Relaxed structures from a DFT study of these cases:
- MoCl5 adsorbed on a full inhibitor layer of HCOOH (bound by HCOOH + NH2* → CHO2* + NH3; 4.3 per nm²) on amorphous Si3N4 with 4.3 NH2 and 4.3 NH per nm²
- the reaction N-H* + MoCl5 → N-MoCl4* + HCl at a full inhibitor layer of HCOOH (bound by HCOOH + NH2* → CHO2* + NH3; 4.3 per nm²) on amorphous Si3N4 with 4.3 NH2 and 4.3 NH per nm²
- the reaction [CHO2]* + MoCl5 → Cl* + [CHO2]MoCl4 at a full inhibitor layer of HCOOH (bound by HCOOH + NH2* → CHO2* + NH3; 4.3 per nm²) on amorphous Si3N4 with 4.3 NH2 and 4.3 NH per nm²
- MoCl5 adsorbed on a full inhibitor layer of HCOOH (bound by HCOOH + NH2* → CHO2* + NH3; 4.3 per nm²), less one molecule per cell, on amorphous Si3N4 with 4.3 NH2 and 4.3 NH per nm²
- the reaction N-H* + MoCl5 → N-MoCl4* + HCl at a full inhibitor layer of HCOOH (bound by HCOOH + NH2* → CHO2* + NH3; 4.3 per nm²), less one molecule per cell, on amorphous Si3N4 with 4.3 NH2 and 4.3 NH per nm²
- the reaction [CHO2]* + MoCl5 → Cl* + [CHO2]MoCl4 at a full inhibitor layer of HCOOH (bound by HCOOH + NH2* → CHO2* + NH3; 4.3 per nm²), less one molecule per cell, on amorphous Si3N4 with 4.3 NH2 and 4.3 NH per nm²

They can include metastable forms and reference structures, such as a clean host or a free molecule. Learned potentials proposed many of the starting structures, and made any amorphous part.

A slab (C4Cl5H24MoN42O8Si31, net moment 1 μB), relaxed in r2SCAN+rVV10 with the first 39 atoms held:
115
Lattice="10.7284 0 0 0.5929 10.8538 0 0 0 25" pbc="T T F"
H 2.188 4.547 6
H 5.754 2.33 6.18
H 10.494 4.261 6.169
H 3.997 7.335 6.398
H 6.981 8.052 6.418
H 3.483 2.948 6.589
H 6.258 10.457 6.727
H 5.228 4.859 6.786
Si 1.007 4.577 6.898
H 1.956 8.568 7.009
H 10.335 1.802 7.179
N 3.734 6.919 7.282
Si 5.192 1.868 7.478
N 3.711 2.662 7.536
N 8.811 6.255 7.483
H 2.967 10.382 7.474
N 5.474 0.144 7.553
H 8.732 0.884 7.606
H 11.187 8.916 7.608
N 0.959 6.191 7.706
Si 7.428 7.49 7.714
N 8.138 0.096 7.828
Si 4.791 5.75 7.882
Si 2.231 7.385 7.867
N 10.335 8.554 8.019
N 1.193 3.546 8.275
Si 10.277 6.88 8.401
N 3.258 10.443 8.433
Si 10.619 2.415 8.501
N 6.178 6.616 8.522
Si 6.697 0.455 8.707
N 6.376 2.136 8.839
Si 2.889 3.427 8.774
Si 9.291 9.658 8.783
Si 8.696 4.95 8.914
N 7.897 8.588 8.904
N 9.094 3.269 8.985
N 3.942 4.813 9.137
N 2.371 7.853 9.543
Si 2.248 0.791 9.615
N 0.525 1.129 9.574
Si 3.479 9.263 9.634
N 9.812 5.952 9.794
Si 7.489 3.033 9.852
N 7.273 4.747 9.884
N 3.089 2.243 9.97
N 4.973 8.647 10.023
Si 6.632 8.925 10.028
Si 6.422 6.204 10.213
N 7.107 10.53 10.339
N 9.649 10.474 10.334
Si 3.936 5.094 10.827
N 3.379 10.55 10.82
Si 10.505 0.267 10.925
Si 1.959 7.065 11.094
N 7.041 7.603 11.079
N 2.292 5.344 11.242
N 5.011 6.297 11.234
N 7.794 2.49 11.477
Si 10.021 5.752 11.466
Si 8.407 10.306 11.525
Si 3.693 2.447 11.577
N 4.677 3.787 11.568
Si 4.699 7.944 11.635
N 11.106 7.056 11.767
N 0.907 9.708 11.751
N 10.518 4.135 11.904
N 3.02 7.995 12.133
N 4.742 1.255 12.193
N 10.485 1.385 12.274
Si 9.415 2.768 12.279
Si 1.473 4.243 12.319
Si 4.367 10.718 12.262
N 8.945 8.834 12.428
N 2.23 2.703 12.489
H 5.041 4.025 12.491
N 8.693 6.012 12.5
Si 7.898 7.488 12.524
Si 10.616 8.538 12.484
Si 6.445 1.765 12.608
N 5.235 9.281 12.615
N 7.321 0.333 12.871
Si 2.164 9.356 12.861
Si 1.299 1.427 13.177
H 8.474 5.368 13.25
N 2.914 10.849 13.318
H 5.631 9.173 13.538
H 7.567 0.001 13.793
O 8.888 2.978 13.833
N 6.101 2.754 13.924
O 1.525 4.882 13.891
O 6.884 7.515 13.865
O 3.755 5.24 13.985
N 0.972 8.567 13.973
H 1.264 7.602 14.147
H 5.213 2.653 14.395
H 6.773 3.262 14.473
C 2.696 5.071 14.533
O 0.808 1.911 14.697
C 6.59 6.538 14.747
H 10.105 4.357 14.761
O 7.093 5.45 14.768
C 9.371 3.564 14.961
Cl 9.86 10.705 15.411
O 2.853 2.369 15.536
H 5.823 6.874 15.454
H 2.558 5.071 15.615
Cl 9.52 7.398 15.63
C 1.663 2.277 15.67
O 8.984 3.25 16.042
Mo 11.145 8.961 16.183
Cl 2.339 10.157 16.364
H 1.113 2.502 16.594
Cl 1.732 7.109 16.794
Cl 10.414 9.29 18.294

A slab (C4Cl5H24MoN42O8Si31, net moment 1 μB), relaxed in r2SCAN+rVV10 with the first 39 atoms held:
115
Lattice="10.7284 0 0 0.5929 10.8538 0 0 0 25" pbc="T T F"
H 2.188 4.547 6
H 5.754 2.33 6.18
H 10.494 4.261 6.169
H 3.997 7.335 6.398
H 6.981 8.052 6.418
H 3.483 2.948 6.589
H 6.258 10.457 6.727
H 5.228 4.859 6.786
Si 1.007 4.577 6.898
H 1.956 8.568 7.009
H 10.335 1.802 7.179
N 3.734 6.919 7.282
Si 5.192 1.868 7.478
N 3.711 2.662 7.536
N 8.811 6.255 7.483
H 2.967 10.382 7.474
N 5.474 0.144 7.553
H 8.732 0.884 7.606
H 11.187 8.916 7.608
N 0.959 6.191 7.706
Si 7.428 7.49 7.714
N 8.138 0.096 7.828
Si 4.791 5.75 7.882
Si 2.231 7.385 7.867
N 10.335 8.554 8.019
N 1.193 3.546 8.275
Si 10.277 6.88 8.401
N 3.258 10.443 8.433
Si 10.619 2.415 8.501
N 6.178 6.616 8.522
Si 6.697 0.455 8.707
N 6.376 2.136 8.839
Si 2.889 3.427 8.774
Si 9.291 9.658 8.783
Si 8.696 4.95 8.914
N 7.897 8.588 8.904
N 9.094 3.269 8.985
N 3.942 4.813 9.137
N 2.371 7.853 9.543
Si 2.269 0.796 9.614
N 0.545 1.142 9.565
Si 3.484 9.262 9.638
Si 7.493 3.035 9.834
N 9.802 5.954 9.793
N 7.269 4.741 9.88
N 3.09 2.257 9.985
N 4.98 8.641 10.037
Si 6.639 8.913 10.039
Si 6.412 6.195 10.216
N 7.1 10.528 10.335
N 9.643 10.537 10.309
Si 3.919 5.099 10.827
N 3.424 10.566 10.81
Si 10.534 0.25 10.889
Si 1.949 7.082 11.111
N 7.052 7.575 11.081
N 5 6.297 11.234
N 2.283 5.349 11.27
N 7.811 2.489 11.462
Si 10.015 5.762 11.46
Si 8.417 10.351 11.501
Si 3.681 2.454 11.601
N 4.657 3.797 11.581
Si 4.684 7.941 11.646
N 0.962 9.671 11.606
N 11.092 7.061 11.766
N 10.499 4.123 11.88
N 4.748 1.268 12.224
Si 9.447 2.74 12.219
N 3.02 7.999 12.152
N 10.505 1.353 12.269
Si 1.452 4.245 12.338
Si 4.387 10.708 12.262
Si 10.622 8.584 12.447
N 8.946 8.878 12.351
N 2.222 2.71 12.529
H 5.018 4.047 12.501
N 8.677 6 12.509
Si 7.931 7.517 12.508
Si 6.446 1.796 12.568
N 5.275 9.272 12.619
N 7.39 0.409 12.878
Si 2.128 9.367 12.857
Si 1.32 1.399 13.189
N 2.941 10.837 13.311
H 8.838 5.572 13.415
H 5.511 9.13 13.595
H 7.816 10.705 13.71
N 6.166 2.885 13.836
O 9.025 2.981 13.862
O 1.377 4.915 13.895
O 7.025 7.58 13.938
N 0.841 8.84 13.878
O 3.6 5.228 14.135
H 6.863 3.474 14.258
H 5.369 2.74 14.441
H 9.213 1.022 14.451
C 2.478 5.274 14.565
O 0.796 1.782 14.734
C 8.91 2.024 14.747
H 0.858 8.243 14.69
C 7.682 7.498 15.109
O 8.874 7.357 15.199
O 2.796 2.324 15.637
H 2.22 5.625 15.575
C 1.621 2.122 15.749
O 8.456 2.28 15.858
Cl 6.871 10.651 15.911
H 6.995 7.57 15.96
Cl 10.019 10.427 16.606
H 1.053 2.198 16.687
Mo 7.763 0.905 17.44
Cl 6.196 2.533 17.615
Cl 9.234 2.013 18.814
Cl 7.703 10.38 19.091

A slab (C4H24N42O8Si31), relaxed in r2SCAN+rVV10 with the first 39 atoms held:
109
Lattice="10.7284 0 0 0.5929 10.8538 0 0 0 25" pbc="T T F"
H 2.188 4.547 6
H 5.754 2.33 6.18
H 10.494 4.261 6.169
H 3.997 7.335 6.398
H 6.981 8.052 6.418
H 3.483 2.948 6.589
H 6.258 10.457 6.727
H 5.228 4.859 6.786
Si 1.007 4.577 6.898
H 1.956 8.568 7.009
H 10.335 1.802 7.179
N 3.734 6.919 7.282
Si 5.192 1.868 7.478
N 3.711 2.662 7.536
N 8.811 6.255 7.483
H 2.967 10.382 7.474
N 5.474 0.144 7.553
H 8.732 0.884 7.606
H 11.187 8.916 7.608
N 0.959 6.191 7.706
Si 7.428 7.49 7.714
N 8.138 0.096 7.828
Si 4.791 5.75 7.882
Si 2.231 7.385 7.867
N 10.335 8.554 8.019
N 1.193 3.546 8.275
Si 10.277 6.88 8.401
N 3.258 10.443 8.433
Si 10.619 2.415 8.501
N 6.178 6.616 8.522
Si 6.697 0.455 8.707
N 6.376 2.136 8.839
Si 2.889 3.427 8.774
Si 9.291 9.658 8.783
Si 8.696 4.95 8.914
N 7.897 8.588 8.904
N 9.094 3.269 8.985
N 3.942 4.813 9.137
N 2.371 7.853 9.543
Si 2.263 0.796 9.615
N 0.539 1.142 9.571
Si 3.481 9.263 9.635
Si 7.495 3.031 9.843
N 9.801 5.957 9.791
N 7.271 4.74 9.886
N 3.091 2.256 9.986
N 4.977 8.638 10.027
Si 6.637 8.914 10.035
Si 6.418 6.195 10.212
N 7.097 10.527 10.339
N 9.639 10.522 10.319
Si 3.926 5.096 10.827
N 3.417 10.563 10.811
Si 10.521 0.262 10.901
Si 1.953 7.075 11.103
N 7.056 7.577 11.072
N 5.007 6.294 11.24
N 2.291 5.346 11.266
N 7.802 2.478 11.469
Si 10.027 5.751 11.458
Si 8.411 10.339 11.509
Si 3.685 2.448 11.603
N 4.661 3.794 11.59
Si 4.683 7.941 11.633
N 0.951 9.68 11.619
N 11.097 7.061 11.747
N 10.513 4.112 11.84
N 3.02 7.997 12.146
N 4.748 1.262 12.229
N 10.492 1.355 12.286
Si 9.433 2.75 12.266
Si 1.449 4.233 12.317
Si 4.378 10.709 12.26
Si 10.623 8.572 12.437
N 8.938 8.86 12.379
N 2.223 2.702 12.527
H 5.012 4.053 12.51
N 8.721 6.018 12.528
Si 7.925 7.494 12.504
Si 6.456 1.79 12.589
N 5.268 9.273 12.605
N 7.39 0.391 12.89
Si 2.125 9.362 12.852
Si 1.31 1.396 13.188
H 8.61 5.404 13.329
N 2.935 10.83 13.315
H 5.561 9.135 13.562
H 7.892 10.694 13.731
O 9.038 3.138 13.838
N 6.181 2.81 13.904
O 1.393 4.904 13.881
O 6.989 7.585 13.911
N 0.847 8.803 13.88
O 3.607 5.283 14.136
H 6.794 3.523 14.265
H 5.303 2.768 14.403
C 2.479 5.272 14.559
H 0.933 8.131 14.628
O 0.799 1.796 14.729
H 8.968 1.318 14.784
O 7.118 5.523 14.84
C 6.654 6.626 14.792
C 8.982 2.398 14.974
H 5.89 6.996 15.489
O 2.783 2.389 15.633
H 2.21 5.578 15.581
C 1.596 2.231 15.719
O 8.941 2.908 16.053
H 0.999 2.431 16.619

A slab (C4Cl5H24MoN42O8Si31, net moment 1 μB), relaxed in r2SCAN+rVV10 with the first 39 atoms held:
115
Lattice="10.7284 0 0 0.5929 10.8538 0 0 0 25" pbc="T T F"
H 2.188 4.547 6
H 5.754 2.33 6.18
H 10.494 4.261 6.169
H 3.997 7.335 6.398
H 6.981 8.052 6.418
H 3.483 2.948 6.589
H 6.258 10.457 6.727
H 5.228 4.859 6.786
Si 1.007 4.577 6.898
H 1.956 8.568 7.009
H 10.335 1.802 7.179
N 3.734 6.919 7.282
Si 5.192 1.868 7.478
N 3.711 2.662 7.536
N 8.811 6.255 7.483
H 2.967 10.382 7.474
N 5.474 0.144 7.553
H 8.732 0.884 7.606
H 11.187 8.916 7.608
N 0.959 6.191 7.706
Si 7.428 7.49 7.714
N 8.138 0.096 7.828
Si 4.791 5.75 7.882
Si 2.231 7.385 7.867
N 10.335 8.554 8.019
N 1.193 3.546 8.275
Si 10.277 6.88 8.401
N 3.258 10.443 8.433
Si 10.619 2.415 8.501
N 6.178 6.616 8.522
Si 6.697 0.455 8.707
N 6.376 2.136 8.839
Si 2.889 3.427 8.774
Si 9.291 9.658 8.783
Si 8.696 4.95 8.914
N 7.897 8.588 8.904
N 9.094 3.269 8.985
N 3.942 4.813 9.137
N 2.371 7.853 9.543
Si 2.263 0.793 9.618
N 0.539 1.142 9.568
Si 3.486 9.261 9.633
Si 7.493 3.03 9.849
N 9.801 5.96 9.797
N 7.272 4.741 9.886
N 3.1 2.244 9.974
N 4.976 8.638 10.034
Si 6.638 8.91 10.037
Si 6.414 6.193 10.214
N 7.093 10.527 10.336
N 9.634 10.526 10.32
Si 3.929 5.088 10.829
N 3.405 10.552 10.822
Si 10.509 0.286 10.895
Si 1.962 7.054 11.091
N 7.049 7.576 11.075
N 2.286 5.336 11.247
N 5.001 6.293 11.236
N 7.803 2.476 11.472
Si 10.02 5.741 11.467
Si 8.397 10.354 11.51
Si 3.695 2.443 11.59
N 4.675 3.784 11.567
Si 4.693 7.938 11.645
N 0.939 9.682 11.604
N 11.106 7.059 11.748
N 10.514 4.112 11.854
N 3.01 7.988 12.14
N 4.754 1.262 12.228
N 10.489 1.353 12.286
Si 9.427 2.752 12.286
Si 1.457 4.229 12.323
Si 4.39 10.713 12.273
Si 10.591 8.567 12.352
N 8.928 8.856 12.352
N 2.226 2.691 12.493
H 5.027 4.028 12.493
N 8.721 6.021 12.536
Si 7.903 7.487 12.521
Si 6.461 1.795 12.608
N 5.254 9.269 12.619
Si 2.162 9.378 12.778
N 7.387 0.389 12.896
Si 1.309 1.412 13.186
N 2.917 10.831 13.314
H 8.636 5.433 13.362
H 5.517 9.147 13.591
H 7.907 10.696 13.745
O 9.032 3.119 13.85
N 6.178 2.862 13.879
O 1.454 4.872 13.88
O 6.944 7.569 13.887
N 0.849 8.764 13.869
O 3.688 5.159 14.015
H 6.815 3.548 14.251
H 5.354 2.75 14.453
C 2.599 5.138 14.531
O 0.805 1.856 14.706
H 8.982 1.295 14.813
O 7.213 5.57 14.917
C 6.732 6.665 14.871
C 8.972 2.376 14.998
O 2.834 2.336 15.567
H 2.412 5.343 15.588
H 6.046 7.078 15.621
C 1.643 2.262 15.684
Mo 0.683 8.594 15.678
Cl 9.113 9.2 15.718
Cl 5.806 10.661 15.796
Cl 2.929 8.027 15.964
O 8.898 2.892 16.066
H 6.998 10.309 16.14
Cl 10.744 6.544 16.385
H 1.074 2.527 16.583
Cl 1.082 10.403 17

A slab (C4Cl4H23MoN42O8Si31, net moment 1 μB), relaxed in r2SCAN+rVV10 with the first 39 atoms held:
113
Lattice="10.7284 0 0 0.5929 10.8538 0 0 0 25" pbc="T T F"
H 2.188 4.547 6
H 5.754 2.33 6.18
H 10.494 4.261 6.169
H 3.997 7.335 6.398
H 6.981 8.052 6.418
H 3.483 2.948 6.589
H 6.258 10.457 6.727
H 5.228 4.859 6.786
Si 1.007 4.577 6.898
H 1.956 8.568 7.009
H 10.335 1.802 7.179
N 3.734 6.919 7.282
Si 5.192 1.868 7.478
N 3.711 2.662 7.536
N 8.811 6.255 7.483
H 2.967 10.382 7.474
N 5.474 0.144 7.553
H 8.732 0.884 7.606
H 11.187 8.916 7.608
N 0.959 6.191 7.706
Si 7.428 7.49 7.714
N 8.138 0.096 7.828
Si 4.791 5.75 7.882
Si 2.231 7.385 7.867
N 10.335 8.554 8.019
N 1.193 3.546 8.275
Si 10.277 6.88 8.401
N 3.258 10.443 8.433
Si 10.619 2.415 8.501
N 6.178 6.616 8.522
Si 6.697 0.455 8.707
N 6.376 2.136 8.839
Si 2.889 3.427 8.774
Si 9.291 9.658 8.783
Si 8.696 4.95 8.914
N 7.897 8.588 8.904
N 9.094 3.269 8.985
N 3.942 4.813 9.137
N 2.371 7.853 9.543
Si 2.263 0.793 9.617
N 0.539 1.143 9.569
Si 3.485 9.261 9.633
Si 7.492 3.031 9.849
N 9.801 5.961 9.796
N 7.272 4.741 9.885
N 3.102 2.245 9.974
N 4.977 8.64 10.035
Si 6.639 8.911 10.038
Si 6.415 6.194 10.214
N 7.093 10.527 10.338
N 9.634 10.526 10.32
Si 3.929 5.087 10.829
N 3.407 10.553 10.82
Si 10.509 0.284 10.895
Si 1.962 7.053 11.091
N 7.047 7.577 11.078
N 2.287 5.335 11.247
N 5.001 6.292 11.236
N 7.8 2.478 11.473
Si 10.021 5.741 11.466
Si 8.398 10.351 11.512
Si 3.694 2.443 11.591
N 4.677 3.783 11.569
Si 4.693 7.937 11.644
N 0.942 9.681 11.601
N 11.106 7.059 11.746
N 10.515 4.111 11.851
N 3.011 7.988 12.138
N 4.752 1.26 12.229
N 10.486 1.352 12.287
Si 9.426 2.752 12.286
Si 1.457 4.229 12.323
Si 4.385 10.713 12.271
Si 10.594 8.568 12.353
N 8.93 8.854 12.353
N 2.225 2.691 12.493
H 5.017 4.038 12.496
N 8.721 6.02 12.534
Si 7.904 7.486 12.523
Si 6.461 1.792 12.609
N 5.253 9.27 12.622
Si 2.159 9.375 12.784
N 7.383 0.384 12.897
Si 1.307 1.412 13.186
N 2.915 10.831 13.312
H 8.632 5.428 13.356
H 5.507 9.122 13.591
O 9.025 3.128 13.845
H 7.978 10.721 13.768
N 6.175 2.828 13.904
O 1.453 4.877 13.878
O 6.947 7.566 13.892
N 0.847 8.764 13.865
O 3.688 5.147 14.015
H 6.798 3.527 14.278
H 5.309 2.769 14.422
C 2.598 5.145 14.529
O 0.806 1.857 14.705
H 8.98 1.332 14.862
O 7.198 5.548 14.891
C 6.722 6.645 14.859
C 8.991 2.418 15.015
O 2.831 2.36 15.563
H 2.409 5.368 15.582
H 6.033 7.046 15.612
C 1.642 2.275 15.682
Mo 0.675 8.621 15.68
Cl 9.137 9.242 15.711
Cl 2.949 8.056 15.922
O 8.956 2.966 16.069
Cl 10.759 6.571 16.404
H 1.07 2.538 16.58
Cl 1.11 10.407 17.019

A slab (C4H24N42O8Si31), relaxed in r2SCAN+rVV10 with the first 39 atoms held:
109
Lattice="10.7284 0 0 0.5929 10.8538 0 0 0 25" pbc="T T F"
H 2.188 4.547 6
H 5.754 2.33 6.18
H 10.494 4.261 6.169
H 3.997 7.335 6.398
H 6.981 8.052 6.418
H 3.483 2.948 6.589
H 6.258 10.457 6.727
H 5.228 4.859 6.786
Si 1.007 4.577 6.898
H 1.956 8.568 7.009
H 10.335 1.802 7.179
N 3.734 6.919 7.282
Si 5.192 1.868 7.478
N 3.711 2.662 7.536
N 8.811 6.255 7.483
H 2.967 10.382 7.474
N 5.474 0.144 7.553
H 8.732 0.884 7.606
H 11.187 8.916 7.608
N 0.959 6.191 7.706
Si 7.428 7.49 7.714
N 8.138 0.096 7.828
Si 4.791 5.75 7.882
Si 2.231 7.385 7.867
N 10.335 8.554 8.019
N 1.193 3.546 8.275
Si 10.277 6.88 8.401
N 3.258 10.443 8.433
Si 10.619 2.415 8.501
N 6.178 6.616 8.522
Si 6.697 0.455 8.707
N 6.376 2.136 8.839
Si 2.889 3.427 8.774
Si 9.291 9.658 8.783
Si 8.696 4.95 8.914
N 7.897 8.588 8.904
N 9.094 3.269 8.985
N 3.942 4.813 9.137
N 2.371 7.853 9.543
Si 2.264 0.796 9.613
N 0.541 1.146 9.574
Si 3.482 9.264 9.635
Si 7.496 3.03 9.841
N 9.803 5.954 9.793
N 7.269 4.737 9.882
N 3.101 2.252 9.975
N 4.978 8.639 10.033
Si 6.641 8.909 10.038
Si 6.419 6.195 10.213
N 7.098 10.525 10.342
N 9.639 10.529 10.319
Si 3.923 5.105 10.826
N 3.42 10.564 10.808
Si 10.526 0.257 10.903
Si 1.943 7.078 11.109
N 7.073 7.568 11.059
N 5.008 6.299 11.25
N 2.286 5.347 11.263
N 7.798 2.474 11.469
Si 10.009 5.755 11.463
Si 8.413 10.343 11.513
Si 3.683 2.448 11.592
N 4.645 3.804 11.598
Si 4.668 7.95 11.637
N 0.957 9.67 11.606
N 11.091 7.054 11.773
N 10.502 4.122 11.881
N 4.751 1.265 12.212
N 3.011 7.994 12.152
N 10.496 1.35 12.293
Si 9.431 2.743 12.273
Si 1.45 4.239 12.327
Si 4.383 10.708 12.257
Si 10.622 8.581 12.446
N 8.94 8.868 12.378
N 2.215 2.699 12.491
H 5.075 4.019 12.496
N 8.666 5.987 12.509
Si 7.927 7.501 12.5
Si 6.452 1.783 12.581
N 5.266 9.269 12.617
N 7.392 0.396 12.9
Si 2.124 9.368 12.857
Si 1.323 1.401 13.182
N 2.94 10.833 13.307
H 8.909 5.599 13.419
H 5.426 9.101 13.606
H 7.861 10.677 13.725
N 6.136 2.854 13.872
O 9.002 3.046 13.857
O 1.679 4.869 13.875
O 7.033 7.601 13.909
N 0.838 8.844 13.882
H 6.512 5.634 14.238
H 5.317 2.651 14.433
H 6.872 3.257 14.43
C 6.188 6.673 14.409
H 9.25 1.187 14.703
O 0.893 1.857 14.739
O 10.547 5.812 14.745
H 0.882 8.234 14.683
C 0.982 5.503 14.804
C 8.95 2.215 14.928
O 5.185 6.98 14.985
O 3.001 2.201 15.485
C 1.817 2.18 15.666
H 1.62 5.717 15.674
O 8.579 2.607 15.994
H 1.325 2.428 16.617

A slab (C4H24N42O8Si31), relaxed in r2SCAN+rVV10 with the first 39 atoms held:
109
Lattice="10.7284 0 0 0.5929 10.8538 0 0 0 25" pbc="T T F"
H 2.188 4.547 6
H 5.754 2.33 6.18
H 10.494 4.261 6.169
H 3.997 7.335 6.398
H 6.981 8.052 6.418
H 3.483 2.948 6.589
H 6.258 10.457 6.727
H 5.228 4.859 6.786
Si 1.007 4.577 6.898
H 1.956 8.568 7.009
H 10.335 1.802 7.179
N 3.734 6.919 7.282
Si 5.192 1.868 7.478
N 3.711 2.662 7.536
N 8.811 6.255 7.483
H 2.967 10.382 7.474
N 5.474 0.144 7.553
H 8.732 0.884 7.606
H 11.187 8.916 7.608
N 0.959 6.191 7.706
Si 7.428 7.49 7.714
N 8.138 0.096 7.828
Si 4.791 5.75 7.882
Si 2.231 7.385 7.867
N 10.335 8.554 8.019
N 1.193 3.546 8.275
Si 10.277 6.88 8.401
N 3.258 10.443 8.433
Si 10.619 2.415 8.501
N 6.178 6.616 8.522
Si 6.697 0.455 8.707
N 6.376 2.136 8.839
Si 2.889 3.427 8.774
Si 9.291 9.658 8.783
Si 8.696 4.95 8.914
N 7.897 8.588 8.904
N 9.094 3.269 8.985
N 3.942 4.813 9.137
N 2.371 7.853 9.543
Si 2.268 0.798 9.614
N 0.545 1.148 9.572
Si 3.478 9.263 9.635
Si 7.496 3.03 9.842
N 9.802 5.956 9.792
N 7.267 4.738 9.879
N 3.102 2.255 9.98
N 4.974 8.638 10.02
Si 6.633 8.919 10.029
Si 6.418 6.194 10.215
N 7.099 10.53 10.336
N 9.642 10.536 10.31
Si 3.923 5.096 10.825
N 3.424 10.564 10.809
Si 10.526 0.262 10.898
Si 1.953 7.075 11.109
N 7.032 7.59 11.078
N 5.005 6.291 11.242
N 2.294 5.345 11.281
N 7.801 2.476 11.471
Si 10.015 5.755 11.462
Si 8.417 10.34 11.5
Si 3.685 2.445 11.6
N 4.648 3.798 11.599
Si 4.692 7.944 11.627
N 0.962 9.674 11.597
N 11.099 7.054 11.761
N 10.507 4.122 11.871
N 3.026 7.995 12.15
N 4.753 1.262 12.225
N 10.491 1.351 12.29
Si 9.431 2.748 12.275
Si 1.447 4.236 12.334
N 8.95 8.859 12.343
Si 4.382 10.71 12.259
Si 10.629 8.577 12.431
N 2.215 2.694 12.502
H 5.096 4.017 12.487
N 8.655 5.991 12.474
Si 7.929 7.502 12.493
Si 6.46 1.781 12.584
N 5.271 9.274 12.604
Si 2.127 9.367 12.846
N 7.39 0.381 12.887
Si 1.315 1.395 13.182
N 2.938 10.831 13.309
H 8.71 5.482 13.35
H 5.595 9.148 13.552
H 7.894 10.678 13.726
N 6.175 2.827 13.879
O 9.036 3.102 13.855
O 1.64 4.831 13.903
N 0.841 8.839 13.871
O 7.102 7.68 13.959
H 6.811 3.51 14.257
H 5.343 2.711 14.439
H 0.883 8.193 14.644
H 9.055 1.248 14.736
O 0.845 1.826 14.731
O 10.575 5.96 14.692
C 0.931 5.459 14.829
O 6.921 5.582 14.797
C 6.773 6.767 14.888
C 8.979 2.319 14.963
O 2.906 2.205 15.584
C 1.714 2.159 15.704
H 1.485 5.477 15.78
H 6.34 7.263 15.768
O 8.849 2.784 16.053
H 1.167 2.392 16.628

A slab (C4Cl5H24MoN42O8Si31, net moment 1 μB), relaxed in r2SCAN+rVV10 with the first 39 atoms held:
115
Lattice="10.7284 0 0 0.5929 10.8538 0 0 0 25" pbc="T T F"
H 2.188 4.547 6
H 5.754 2.33 6.18
H 10.494 4.261 6.169
H 3.997 7.335 6.398
H 6.981 8.052 6.418
H 3.483 2.948 6.589
H 6.258 10.457 6.727
H 5.228 4.859 6.786
Si 1.007 4.577 6.898
H 1.956 8.568 7.009
H 10.335 1.802 7.179
N 3.734 6.919 7.282
Si 5.192 1.868 7.478
N 3.711 2.662 7.536
N 8.811 6.255 7.483
H 2.967 10.382 7.474
N 5.474 0.144 7.553
H 8.732 0.884 7.606
H 11.187 8.916 7.608
N 0.959 6.191 7.706
Si 7.428 7.49 7.714
N 8.138 0.096 7.828
Si 4.791 5.75 7.882
Si 2.231 7.385 7.867
N 10.335 8.554 8.019
N 1.193 3.546 8.275
Si 10.277 6.88 8.401
N 3.258 10.443 8.433
Si 10.619 2.415 8.501
N 6.178 6.616 8.522
Si 6.697 0.455 8.707
N 6.376 2.136 8.839
Si 2.889 3.427 8.774
Si 9.291 9.658 8.783
Si 8.696 4.95 8.914
N 7.897 8.588 8.904
N 9.094 3.269 8.985
N 3.942 4.813 9.137
N 2.371 7.853 9.543
Si 2.27 0.801 9.612
N 0.547 1.149 9.573
Si 3.48 9.261 9.636
Si 7.496 3.032 9.84
N 9.803 5.956 9.787
N 7.268 4.739 9.876
N 3.103 2.257 9.984
N 4.978 8.648 10.03
Si 6.638 8.919 10.036
Si 6.418 6.195 10.214
N 7.103 10.531 10.338
N 9.646 10.536 10.31
Si 3.926 5.095 10.827
N 3.425 10.568 10.807
Si 10.529 0.263 10.899
Si 1.956 7.076 11.115
N 7.042 7.587 11.085
N 5 6.299 11.212
N 2.301 5.348 11.308
N 7.807 2.478 11.468
Si 10.016 5.758 11.452
Si 8.423 10.34 11.502
Si 3.692 2.454 11.602
N 4.665 3.801 11.602
Si 4.691 7.937 11.639
N 0.964 9.681 11.608
N 11.099 7.057 11.757
N 10.508 4.122 11.854
N 3.027 8.003 12.145
N 4.757 1.266 12.228
Si 4.392 10.71 12.249
N 10.497 1.358 12.288
Si 9.434 2.754 12.264
Si 1.441 4.239 12.345
N 8.957 8.86 12.343
Si 10.635 8.577 12.441
N 2.225 2.703 12.513
H 5.005 4.085 12.519
N 8.648 5.976 12.464
Si 7.934 7.502 12.507
Si 6.467 1.783 12.581
N 5.275 9.275 12.606
Si 2.133 9.364 12.849
N 7.401 0.386 12.886
Si 1.32 1.399 13.175
N 2.945 10.837 13.302
H 8.808 5.543 13.367
H 5.504 9.127 13.581
H 7.895 10.681 13.722
O 9.048 3.122 13.848
N 6.213 2.789 13.916
O 1.514 4.767 13.949
N 0.855 8.83 13.879
O 4.491 5.485 14.114
H 6.831 3.517 14.232
H 5.315 2.801 14.375
Cl 7.038 7.524 14.39
H 0.911 8.159 14.632
O 0.849 1.805 14.736
O 10.505 6.035 14.65
H 9.029 1.285 14.768
C 0.731 5.336 14.858
C 8.994 2.362 14.97
C 4.048 5.592 15.224
O 2.883 2.272 15.605
C 1.69 2.174 15.711
O 3.482 6.715 15.673
H 1.086 5.102 15.873
H 4.018 4.772 15.959
Cl 4.179 9.755 16.044
O 8.908 2.858 16.053
H 1.127 2.381 16.633
Mo 3.668 7.944 17.177
Cl 1.447 7.622 17.43
Cl 5.36 6.583 17.805
Cl 3.711 8.858 19.267
